Relaxed crystal structures

MgIn2N2 (P63/mmc), relaxed in r2SCAN:
{"group": "P6_3/mmc", "cell": {"a": 3.305, "c": 15.379}, "sites": [["Mg", "2a", 0, 0, 0], ["In", "4f", "1/3", "2/3", 0.6588], ["N", "4f", "1/3", "2/3", 0.0847]]}
